Relaxed point defects in Bi3ScS6 (R-3)

Each is one defect in a periodic cell, named by the atoms that it adds and removes. Nearby atoms may have rearranged, and its site needn't be the most stable one. Unless it was free, the lattice is the bulk crystal's, which may come from another functional.

Sc in place of one S atom (Bi18S35Sc7, charge -2, atomic moments summing to 0.7 μB), loosely relaxed in r2SCAN+rVV10:
60
Lattice="5.8703 -10.1676 0 -5.8703 -10.1676 0 0 0 -13.0884" pbc="T T T"
S 4.053 -8.468 -12.999
Sc -0.007 -0.108 -12.698
S -1.215 -15.275 -12.418
S 2.134 -13.9 -12.294
S -0.518 -11.575 -12.245
S 1.18 -18.238 -11.919
Bi 1.743 -4.688 -11.407
Bi 1.212 -9.791 -11.34
Bi -2.638 -6.22 -11.258
Sc 0.037 -13.627 -10.895
S 0.441 -1.609 -10.86
Bi 3.414 -12.205 -10.561
Bi -2.888 -10.887 -10.601
Bi -0.921 -17.27 -10.495
S -1.267 -8.403 -10.412
S 2.08 -7.019 -10.288
S -0.638 -4.794 -10.193
S -2.265 -13.365 -9.718
S 0.825 -15.52 -9.419
S 1.033 -11.843 -9.334
Sc -0.019 -6.881 -8.799
S -0.826 -18.346 -7.965
S -3.565 -10.545 -7.973
S 4.336 -11.921 -7.916
S 0.752 -8.848 -7.276
S -2.083 -6.575 -7.247
S 1.272 -5.341 -7.164
Bi -2.888 -13.03 -6.967
Bi 0.8 -16.382 -6.817
Bi 1.985 -11.502 -6.761
Sc -0.01 -0.106 -6.734
Bi 2.769 -7.484 -6.182
Bi -1.877 -9.032 -6.106
Bi -0.971 -4.252 -6.144
S -0.841 -11.757 -5.876
S 1.992 -14.017 -5.786
S -1.368 -15.323 -5.568
S 0.84 -2.156 -5.391
S -4.554 -8.523 -5.345
S 3.815 -9.977 -5.221
Sc -0.015 -13.549 -4.22
S 1.898 -7.512 -3.649
S -0.859 -4.863 -3.603
S -1.447 -8.694 -3.494
S 1.433 -11.901 -2.972
S 0.746 -15.558 -2.676
S -2.008 -13.071 -2.732
Bi -4.508 -9.088 -2.705
Bi 1.141 -2.05 -2.595
Bi -2.523 -15.706 -2.482
Bi 3.767 -9.491 -2.492
Sc -0.17 -6.919 -2.187
Bi 2.91 -14.237 -1.855
Bi -0.624 -10.735 -1.806
S 4.645 -11.772 -1.241
S 1.239 -5.091 -0.956
S -2.249 -6.489 -0.788
Sc -0.034 -17.014 -0.732
S 0.791 -8.775 -0.749
S -3.616 -10.727 -0.541

Bi in place of one S atom (Bi19S35Sc6, charge -1), relaxed in r2SCAN+rVV10:
60
Lattice="5.8703 -10.1676 0 -5.8703 -10.1676 0 0 0 -13.0884" pbc="T T T"
S -1.422 -14.96 -12.34
S 2.205 -13.781 -12.257
S -0.849 -11.481 -12.214
S 3.785 -9.908 -11.688
S -4.509 -8.627 -11.63
S 0.753 -1.908 -11.498
Bi 0.885 -9.487 -11.294
Bi -2.838 -6.194 -11.312
Bi 1.905 -4.551 -11.298
Bi -0.954 -17.575 -10.914
Sc 0.046 -13.482 -10.864
Bi 3.945 -12.318 -10.466
Bi -3.062 -10.693 -10.441
S 2.009 -7.085 -10.439
S -1.327 -8.353 -10.263
S -0.777 -4.833 -10.316
S 0.735 -15.61 -9.661
S -2.104 -13.225 -9.499
S 1.405 -11.835 -9.468
Sc 0.015 -6.769 -8.792
Bi 4.768 -8.419 -8.155
S 4.637 -12.045 -7.808
S -3.685 -10.474 -7.812
S 1.341 -5.117 -7.398
S 0.722 -8.693 -7.254
S -2.053 -6.466 -7.271
Bi 0.749 -16.425 -7.065
Bi -2.71 -12.991 -6.932
Bi 2.048 -11.407 -6.849
Sc 0.091 -0.194 -6.307
Bi 2.69 -7.197 -6.198
Bi -1.843 -8.898 -6.138
Bi -0.95 -4.161 -6.147
S -0.647 -11.607 -5.903
S -1.273 -15.138 -5.841
S 2.174 -13.775 -5.769
S -4.538 -8.421 -5.172
S 3.749 -9.813 -5.1
S 0.897 -2.191 -5.105
Sc 0.062 -13.539 -4.346
S -1.327 -8.518 -3.519
S -0.81 -4.806 -3.501
S 2.163 -7.106 -3.383
S -2.032 -13.235 -2.852
S 0.737 -15.475 -2.784
S 1.288 -11.92 -2.784
Bi -3.984 -8.007 -2.588
Bi 3.058 -9.554 -2.537
Bi 0.901 -2.795 -2.526
Sc -0.007 -6.795 -2.116
Bi -1.922 -15.663 -1.773
Bi 2.83 -14.1 -1.775
Bi -0.931 -10.847 -1.741
S -3.851 -10.515 -1.63
S -0.705 -18.388 -1.49
S 4.597 -11.807 -1.536
S 0.736 -8.823 -0.755
S -2.198 -6.451 -0.809
S 1.319 -5.063 -0.749
Sc -5.836 -10.22 -0.027

Bi in place of one Sc atom (Bi19S36Sc5, charge +2), loosely relaxed in r2SCAN+rVV10:
60
Lattice="5.8703 -10.1676 0 -5.8703 -10.1676 0 0 0 -13.0884" pbc="T T T"
S -1.337 -15.285 -12.275
S 2.15 -13.889 -12.276
S -0.81 -11.546 -12.285
S -4.512 -8.502 -11.61
S 3.81 -9.808 -11.474
S 0.746 -1.97 -11.491
Bi 0.826 -9.531 -11.311
Bi -2.793 -6.151 -11.308
Bi 1.966 -4.687 -11.311
Sc -0.006 -13.558 -10.908
Bi -0.878 -17.555 -10.459
Bi 3.913 -12.33 -10.45
Bi -3.013 -10.756 -10.456
S 2.072 -7.125 -10.29
S -0.741 -4.825 -10.292
S -1.313 -8.386 -10.244
S 0.814 -15.559 -9.519
S -2.169 -13.247 -9.545
S 1.326 -11.832 -9.543
Sc 0.004 -6.781 -8.726
S -0.805 -18.304 -7.901
S 4.534 -11.908 -7.906
S -3.693 -10.464 -7.894
S 0.73 -8.709 -7.191
S -2.045 -6.457 -7.205
S 1.311 -5.174 -7.25
Bi 0.905 -16.257 -6.915
Bi -2.81 -13.002 -6.926
Bi 1.885 -11.414 -6.934
Sc -0.001 -0.001 -6.543
Bi -1.888 -8.924 -6.151
Bi 2.808 -7.334 -6.161
Bi -0.909 -4.08 -6.17
S 2.042 -13.88 -5.879
S -0.734 -11.627 -5.895
S -1.314 -15.163 -5.834
S 3.689 -9.874 -5.192
S -4.539 -8.428 -5.18
S 0.805 -2.034 -5.186
Sc -0.007 -13.554 -4.36
S -0.817 -4.777 -3.566
S -1.331 -8.507 -3.542
S 2.167 -7.092 -3.541
S 0.738 -15.512 -2.796
S -2.076 -13.214 -2.796
S 1.311 -11.95 -2.842
Bi 3.01 -9.586 -2.63
Bi -3.921 -8.007 -2.636
Bi 0.878 -2.781 -2.629
Sc 0.002 -6.78 -2.181
Bi -1.968 -15.649 -1.776
Bi 2.789 -14.186 -1.778
Bi -0.828 -10.808 -1.775
S -0.751 -18.366 -1.595
S -3.812 -10.53 -1.612
S 4.51 -11.837 -1.476
S 0.805 -8.791 -0.801
S -2.152 -6.447 -0.81
S 1.334 -5.053 -0.813
Bi -0.002 -0.002 0

Bi in place of one Sc atom (Bi19S36Sc5, charge +1, atomic moments summing to 0.7 μB), loosely relaxed in r2SCAN+rVV10:
60
Lattice="5.8703 -10.1676 0 -5.8703 -10.1676 0 0 0 -13.0884" pbc="T T T"
S -1.33 -15.288 -12.277
S 2.157 -13.87 -12.278
S -0.815 -11.543 -12.284
S -4.507 -8.506 -11.514
S 3.788 -9.816 -11.407
S 0.748 -1.981 -11.416
Bi 0.848 -9.514 -11.306
Bi -2.791 -6.165 -11.305
Bi 1.947 -4.669 -11.306
Sc -0.004 -13.558 -10.916
Bi -0.88 -17.57 -10.449
Bi 3.929 -12.329 -10.439
Bi -3.021 -10.748 -10.441
S 2.055 -7.118 -10.274
S -0.722 -4.835 -10.272
S -1.311 -8.377 -10.224
S 0.815 -15.55 -9.517
S -2.156 -13.263 -9.534
S 1.314 -11.83 -9.537
Sc 0.005 -6.78 -8.722
S -0.798 -18.301 -7.895
S 4.525 -11.905 -7.892
S -3.693 -10.471 -7.884
S 0.733 -8.708 -7.178
S -2.044 -6.459 -7.189
S 1.308 -5.176 -7.227
Bi 0.91 -16.254 -6.928
Bi -2.807 -13.011 -6.935
Bi 1.88 -11.411 -6.942
Sc -0.001 -0.001 -6.543
Bi 2.805 -7.325 -6.15
Bi -0.913 -4.084 -6.157
Bi -1.881 -8.926 -6.144
S -1.311 -15.161 -5.858
S 2.041 -13.879 -5.897
S -0.736 -11.629 -5.908
S 3.69 -9.867 -5.203
S -4.529 -8.432 -5.194
S 0.796 -2.036 -5.192
Sc -0.008 -13.557 -4.364
S 2.154 -7.074 -3.552
S -0.818 -4.787 -3.569
S -1.319 -8.508 -3.548
S 1.307 -11.96 -2.862
S 0.719 -15.503 -2.814
S -2.058 -13.219 -2.812
Bi 3.017 -9.591 -2.645
Bi -3.934 -8.008 -2.647
Bi 0.877 -2.767 -2.637
Sc 0.001 -6.779 -2.171
Bi -1.949 -15.668 -1.779
Bi 2.787 -14.173 -1.781
Bi -0.851 -10.823 -1.78
S -0.752 -18.356 -1.671
S -3.79 -10.521 -1.68
S 4.503 -11.832 -1.573
S 0.811 -8.794 -0.802
S -2.16 -6.467 -0.808
S 1.327 -5.049 -0.809
Bi -0.002 -0.002 -0.001
